Relaxed surfaces of Sn2O3 (R-3)

Miller indices refer to the conventional cell with roughly a = 5.4 Å, c = 18.7 Å. A slab's termination, or an adsorbate's site, needn't be the most stable one. Unless it was free, the lattice is the bulk crystal's, which may come from another functional.

A (0001) slab with H added as an adsorbate (1 H, 12 O and 8 Sn atoms, net moment 0.8 μB), relaxed in RPBE with the first 11 atoms held:
21
Lattice="5.3803 0 0 -2.6901 4.6594 0 0 0 25.5951" pbc="T T F"
Sn 0 0 4.475
O 1.884 0 5.579
O -0.942 1.632 5.579
O 1.748 3.028 5.579
Sn 2.69 1.553 6.739
Sn 0 3.106 6.74
O 3.497 0 7.899
O 0.942 1.631 7.899
O -1.748 3.028 7.899
Sn 0 0 9.004
Sn 0 3.106 14.091
O 1.718 0.042 15.225
O 4.408 1.512 15.225
O 1.869 3.106 15.246
Sn 5.344 0.042 16.37
Sn 2.654 1.512 16.371
O 3.655 0.087 17.571
O 0.965 1.466 17.571
O 3.533 3.106 17.588
H 3.072 3.107 18.469
Sn 0.503 3.106 18.98

A (0001) slab with H added as an adsorbate (1 H, 12 O and 8 Sn atoms, net moment 0.6 μB), relaxed in RPBE with the first 11 atoms held:
21
Lattice="5.3803 0 0 -2.6901 4.6594 0 0 0 25.5951" pbc="T T F"
Sn 0 0 4.475
O 1.884 0 5.579
O -0.942 1.632 5.579
O 1.748 3.028 5.579
Sn 2.69 1.553 6.739
Sn 0 3.106 6.74
O 3.497 0 7.899
O 0.942 1.631 7.899
O -1.748 3.028 7.899
Sn 0 0 9.004
Sn 0 3.106 14.091
O 1.759 0.061 15.235
O 4.449 1.493 15.236
O 1.863 3.107 15.234
Sn 0 0 16.385
Sn 2.69 1.554 16.385
O 3.668 0.14 17.608
O 0.979 1.412 17.609
O 3.423 3.107 17.609
Sn 0.001 3.108 18.482
H 0.023 3.128 20.316

A (0001) slab (12 O and 8 Sn atoms), relaxed in RPBE with the first 11 atoms held:
20
Lattice="5.3803 0 0 -2.6901 4.6594 0 0 0 25.5951" pbc="T T F"
Sn 0 0 4.475
O 1.884 0 5.579
O -0.942 1.632 5.579
O 1.748 3.028 5.579
Sn 2.69 1.553 6.739
Sn 0 3.106 6.74
O 3.497 0 7.899
O 0.942 1.631 7.899
O -1.748 3.028 7.899
Sn 0 0 9.004
Sn 0 3.106 14.091
O 1.739 0.077 15.192
O 4.429 1.477 15.192
O 1.873 3.106 15.193
Sn 5.37 0.001 16.35
Sn 2.679 1.552 16.351
O 3.623 0.08 17.508
O 0.932 1.474 17.508
O 3.484 3.106 17.511
Sn -0.014 3.106 18.611
